Relaxed structures from a DFT study of Mg in place of Al paired with Hf in place of Al at the 180° domain wall on (10-10) in wurtzite AlN

They can include metastable forms and reference structures, such as a clean host or a free molecule. Learned potentials proposed many of the starting structures, and made any amorphous part.

The defect with the wall at one place (Al106HfMgN108), relaxed in r2SCAN+rVV10:
216
Lattice="9.9454 0 0 0 9.3111 0 -0.0006 1.5534 24.2525" pbc="T T T"
N 2.727 2.241 0.937
Al 4.645 2.241 0.94
N 7.699 2.239 0.932
Al 9.618 2.24 0.935
N 2.727 5.347 0.937
Al 4.645 5.347 0.94
N 7.699 5.348 0.932
Al 9.618 5.347 0.935
N 2.727 8.449 0.938
Al 4.645 8.449 0.941
N 7.699 8.449 0.935
Al 9.618 8.449 0.938
N 0.256 0.69 1.803
Al 2.143 0.69 1.794
N 5.229 0.689 1.809
Al 7.116 0.689 1.79
N 0.258 3.794 1.795
Al 2.144 3.794 1.79
N 5.228 3.794 1.804
Al 7.114 3.794 1.78
N 0.257 6.897 1.804
Al 2.143 6.898 1.795
N 5.229 6.898 1.809
Al 7.116 6.898 1.79
N 2.733 0.689 3.595
Al 4.627 0.69 3.597
N 7.706 0.689 3.59
Al 9.602 0.691 3.591
N 2.735 3.794 3.589
Al 4.626 3.794 3.592
N 7.707 3.794 3.571
Al 9.602 3.794 3.579
N 2.733 6.898 3.595
Al 4.627 6.898 3.598
N 7.706 6.898 3.59
Al 9.602 6.896 3.592
N 0.249 2.248 4.471
Al 2.146 2.244 4.48
N 5.218 2.243 4.485
Al 7.115 2.25 4.46
N 0.249 5.34 4.471
Al 2.146 5.343 4.48
N 5.218 5.344 4.485
Al 7.115 5.338 4.46
N 0.245 8.449 4.48
Al 2.144 8.449 4.483
N 5.221 8.449 4.492
Al 7.119 8.449 4.476
N 7.705 2.26 6.243
N 7.705 5.328 6.243
N 2.734 2.247 6.274
Al 4.627 2.249 6.275
Al 9.603 2.254 6.255
N 2.734 5.341 6.274
Al 4.627 5.339 6.275
Al 9.603 5.334 6.255
N 2.734 8.45 6.278
Al 4.627 8.45 6.28
N 7.701 8.45 6.282
Al 9.607 8.45 6.271
N 0.251 0.707 7.13
Al 7.11 0.724 7.118
N 0.251 6.881 7.129
Al 7.11 6.864 7.118
Al 2.141 0.695 7.16
N 5.215 0.694 7.179
N 0.242 3.794 7.17
Al 2.141 3.794 7.176
N 5.22 3.794 7.179
Al 7.117 3.794 7.162
Al 2.141 6.893 7.16
N 5.215 6.894 7.179
Al 9.659 0.732 8.927
N 7.747 0.822 8.887
N 7.747 6.766 8.887
Al 9.659 6.856 8.926
N 2.702 0.697 8.964
Al 4.585 0.715 8.963
N 2.732 3.794 8.966
Al 4.623 3.794 8.973
N 7.705 3.794 8.955
Al 9.607 3.794 8.971
N 2.702 6.891 8.964
Al 4.585 6.874 8.963
N 0.191 8.45 9.739
N 5.213 2.24 9.872
N 0.25 2.255 9.871
Al 2.138 2.253 9.879
Al 7.106 2.29 9.869
N 0.25 5.333 9.871
Al 2.138 5.336 9.879
N 5.213 5.348 9.872
Al 7.106 5.298 9.869
Al 2.089 8.45 9.859
N 5.138 8.45 9.87
Hf 7.194 8.45 9.87
Al 4.623 2.248 11.688
N 7.698 2.239 11.656
Al 9.601 2.247 11.689
N 2.748 2.254 11.66
N 2.748 5.335 11.66
Al 4.623 5.341 11.688
N 7.698 5.35 11.656
Al 9.601 5.342 11.688
N 2.688 8.45 11.666
Al 4.581 8.45 11.72
Mg 9.675 8.45 11.738
N 7.636 8.45 11.804
N 0.219 3.794 12.541
Al 2.137 3.795 12.538
N 5.219 3.794 12.547
Al 7.135 3.795 12.546
N 0.272 0.815 12.618
N 0.272 6.774 12.617
Al 2.139 6.872 12.56
N 5.186 6.891 12.561
Al 7.116 6.869 12.598
Al 2.139 10.028 12.56
N 5.186 10.009 12.561
Al 7.116 10.031 12.598
Al 0.325 3.795 14.424
N 2.248 3.795 14.416
Al 5.312 3.795 14.431
N 7.234 3.795 14.422
Al 0.352 6.879 14.447
N 2.284 6.9 14.444
Al 5.286 6.894 14.447
Al 0.352 10.022 14.447
N 2.284 10.001 14.444
Al 5.286 10.007 14.447
N 7.207 6.885 14.456
N 7.207 10.015 14.456
Al 2.836 2.25 15.293
Al 7.814 2.248 15.304
N 4.723 2.254 15.307
N 9.697 2.253 15.323
Al 2.836 5.34 15.293
N 4.723 5.335 15.307
Al 7.814 5.341 15.304
N 9.697 5.336 15.323
Al 2.843 8.45 15.302
N 4.728 8.45 15.311
Al 7.812 8.45 15.288
N 9.701 8.45 15.298
Al 0.353 2.248 17.103
N 2.248 2.247 17.093
Al 5.324 2.246 17.097
N 7.217 2.247 17.098
Al 0.353 5.341 17.103
N 2.248 5.343 17.093
Al 5.324 5.343 17.097
N 7.217 5.342 17.098
Al 0.35 8.45 17.091
N 2.245 8.45 17.097
Al 5.33 8.45 17.097
N 7.223 8.45 17.091
Al 2.836 3.795 17.984
N 4.732 3.795 17.988
Al 7.809 3.795 17.988
N 9.705 3.795 17.997
Al 2.835 6.898 17.979
N 4.734 6.898 17.982
Al 7.809 6.898 17.979
N 9.706 6.898 17.985
Al 2.835 10.003 17.978
N 4.734 10.003 17.982
Al 7.809 10.003 17.979
N 9.706 10.003 17.984
Al 0.35 3.795 19.779
N 2.248 3.795 19.777
Al 5.322 3.795 19.776
N 7.219 3.795 19.779
Al 0.35 6.899 19.772
N 2.248 6.898 19.774
Al 5.322 6.898 19.772
N 7.22 6.899 19.773
Al 0.35 10.002 19.772
N 2.248 10.003 19.773
Al 5.322 10.003 19.772
N 7.22 10.002 19.772
Al 2.84 2.242 20.658
N 4.734 2.242 20.666
Al 7.813 2.242 20.657
N 9.707 2.241 20.666
Al 2.84 5.347 20.658
N 4.734 5.347 20.666
Al 7.813 5.348 20.657
N 9.707 5.348 20.667
Al 2.84 8.451 20.655
N 4.734 8.451 20.663
Al 7.813 8.451 20.654
N 9.707 8.451 20.664
N 7.213 2.242 22.45
N 2.241 8.451 22.45
N 7.213 8.451 22.448
Al 0.355 2.242 22.458
N 2.241 2.243 22.452
Al 5.326 2.242 22.458
Al 0.354 5.348 22.458
N 2.241 5.347 22.452
Al 5.326 5.347 22.459
N 7.213 5.347 22.45
Al 0.354 8.451 22.456
Al 5.326 8.451 22.457
Al 2.825 3.795 23.312
N 4.745 3.795 23.32
Al 7.798 3.794 23.308
N 9.717 3.794 23.316
Al 2.825 6.9 23.311
N 4.744 6.9 23.32
Al 7.798 6.9 23.308
N 9.717 6.9 23.316
Al 2.825 10.002 23.312
N 4.744 10.002 23.321
Al 7.798 10.002 23.31
N 9.717 10.002 23.319

The defect with the wall at one place (Al106HfMgN108), relaxed in r2SCAN+rVV10:
216
Lattice="9.9454 0 0 0 9.3111 0 -0.0006 1.5534 24.2525" pbc="T T T"
N 2.727 2.24 0.936
Al 4.645 2.24 0.939
N 7.699 2.239 0.932
Al 9.618 2.24 0.935
N 2.727 5.347 0.937
Al 4.645 5.347 0.939
N 7.698 5.348 0.932
Al 9.618 5.347 0.936
N 2.727 8.449 0.938
Al 4.645 8.449 0.941
N 7.699 8.449 0.935
Al 9.618 8.449 0.939
N 0.257 0.69 1.804
Al 2.143 0.69 1.794
N 5.229 0.69 1.809
Al 7.116 0.689 1.79
N 0.258 3.794 1.795
Al 2.144 3.794 1.79
N 5.228 3.794 1.803
Al 7.114 3.794 1.78
N 0.256 6.897 1.805
Al 2.143 6.897 1.795
N 5.229 6.898 1.809
Al 7.116 6.898 1.791
N 2.734 0.69 3.595
Al 4.627 0.69 3.597
N 7.707 0.69 3.59
Al 9.602 0.691 3.592
N 2.735 3.794 3.589
Al 4.626 3.794 3.592
N 7.708 3.794 3.572
Al 9.602 3.794 3.58
N 2.734 6.898 3.595
Al 4.627 6.898 3.598
N 7.707 6.898 3.591
Al 9.603 6.896 3.593
N 0.25 2.248 4.472
Al 2.147 2.244 4.48
N 5.219 2.243 4.485
Al 7.116 2.25 4.461
N 0.25 5.34 4.472
Al 2.147 5.343 4.48
N 5.219 5.344 4.485
Al 7.116 5.338 4.461
N 0.245 8.449 4.481
Al 2.144 8.449 4.483
N 5.222 8.449 4.492
Al 7.12 8.449 4.478
N 7.706 2.26 6.244
N 7.706 5.327 6.244
N 2.735 2.247 6.274
Al 4.627 2.249 6.274
Al 9.604 2.255 6.256
N 2.736 5.341 6.274
Al 4.628 5.339 6.274
Al 9.604 5.333 6.256
N 2.735 8.45 6.279
Al 4.628 8.45 6.279
N 7.702 8.45 6.284
Al 9.608 8.45 6.272
N 0.252 0.708 7.13
Al 7.112 0.725 7.12
N 0.252 6.88 7.13
Al 7.112 6.863 7.12
Al 2.142 0.695 7.161
N 5.216 0.694 7.179
N 0.243 3.794 7.173
Al 2.142 3.794 7.177
N 5.221 3.794 7.179
Al 7.119 3.794 7.165
Al 2.142 6.893 7.161
N 5.216 6.894 7.179
Al 9.659 0.733 8.927
N 7.749 0.824 8.889
N 7.749 6.765 8.889
Al 9.659 6.856 8.926
N 2.703 0.698 8.964
Al 4.585 0.716 8.961
N 2.734 3.794 8.967
Al 4.624 3.794 8.972
N 7.707 3.794 8.957
Al 9.607 3.794 8.973
N 2.703 6.891 8.964
Al 4.585 6.873 8.961
N 0.192 8.45 9.738
N 5.216 2.24 9.871
N 0.251 2.255 9.876
Al 2.142 2.253 9.884
Al 7.111 2.29 9.877
N 0.251 5.333 9.876
Al 2.142 5.335 9.884
N 5.216 5.348 9.871
Al 7.111 5.298 9.877
Al 2.093 8.45 9.862
N 5.137 8.45 9.867
Hf 7.196 8.45 9.872
Al 4.627 2.249 11.68
N 7.692 2.238 11.664
Al 9.61 2.244 11.69
N 2.743 2.253 11.663
N 2.743 5.336 11.663
Al 4.627 5.34 11.68
Al 9.61 5.344 11.69
N 7.692 5.351 11.664
N 2.683 8.45 11.668
Al 4.587 8.45 11.709
Mg 9.684 8.45 11.729
N 7.62 8.45 11.805
N 0.235 3.794 12.57
Al 2.128 3.794 12.565
N 5.224 3.794 12.572
Al 7.117 3.794 12.574
N 0.286 6.776 12.65
Al 2.129 6.872 12.586
N 5.194 6.89 12.581
Al 7.094 6.87 12.625
Al 2.129 10.028 12.586
N 5.194 10.01 12.581
Al 7.094 10.029 12.625
N 0.286 0.813 12.65
N 2.734 3.795 14.359
Al 4.623 3.795 14.375
N 7.713 3.794 14.363
Al 9.607 3.795 14.377
N 2.746 6.896 14.379
Al 4.623 6.895 14.391
N 7.711 6.883 14.395
Al 9.608 6.877 14.387
N 2.746 10.004 14.379
Al 4.623 10.005 14.391
N 7.711 10.017 14.395
Al 9.608 10.023 14.387
Al 2.146 2.244 15.238
N 5.211 2.249 15.243
Al 7.132 2.253 15.25
Al 2.146 5.345 15.238
N 5.211 5.34 15.243
Al 7.132 5.336 15.25
N 0.228 8.45 15.243
Al 2.147 8.45 15.232
N 5.219 8.45 15.238
Al 7.14 8.45 15.242
N 0.23 2.258 15.271
N 0.23 5.331 15.271
Al 0.338 2.248 17.132
N 2.259 2.245 17.118
Al 5.305 2.245 17.12
N 7.224 2.247 17.123
Al 0.338 5.341 17.132
N 2.259 5.345 17.118
Al 5.305 5.345 17.12
N 7.224 5.342 17.124
Al 0.333 8.45 17.117
N 2.253 8.45 17.112
Al 5.311 8.45 17.116
N 7.23 8.45 17.119
Al 2.839 3.795 17.976
N 4.724 3.795 17.989
Al 7.811 3.795 17.983
N 9.696 3.795 18.003
Al 2.837 6.9 17.97
N 4.725 6.9 17.983
Al 7.812 6.897 17.974
N 9.698 6.898 17.989
Al 2.838 10.001 17.97
N 4.725 10.001 17.983
Al 7.812 10.003 17.974
N 9.698 10.002 17.989
Al 0.352 3.795 19.786
N 2.247 3.795 19.776
Al 5.324 3.795 19.779
N 7.218 3.795 19.779
Al 0.351 6.899 19.778
N 2.247 6.899 19.771
Al 5.324 6.899 19.775
N 7.219 6.898 19.773
Al 0.351 10.001 19.777
N 2.247 10.002 19.771
Al 5.324 10.002 19.774
N 7.219 10.003 19.772
Al 2.838 2.242 20.655
N 4.733 2.242 20.664
Al 7.811 2.242 20.656
N 9.706 2.241 20.667
Al 2.838 5.348 20.655
N 4.733 5.348 20.664
Al 7.811 5.348 20.656
N 9.706 5.348 20.667
Al 2.838 8.45 20.653
N 4.733 8.45 20.663
Al 7.811 8.451 20.653
N 9.706 8.451 20.665
N 7.212 2.242 22.45
N 2.241 8.451 22.449
N 7.212 8.451 22.448
Al 0.354 2.242 22.459
N 2.241 2.242 22.451
Al 5.326 2.242 22.458
Al 0.354 5.348 22.459
N 2.241 5.347 22.451
Al 5.326 5.347 22.458
N 7.212 5.347 22.451
Al 0.354 8.451 22.457
Al 5.326 8.451 22.457
Al 2.825 3.795 23.311
N 4.744 3.795 23.319
Al 7.797 3.794 23.308
N 9.716 3.794 23.316
Al 2.825 6.9 23.311
N 4.744 6.899 23.319
Al 7.797 6.9 23.308
N 9.716 6.9 23.317
Al 2.825 10.002 23.312
N 4.744 10.002 23.32
Al 7.797 10.002 23.31
N 9.716 10.002 23.319
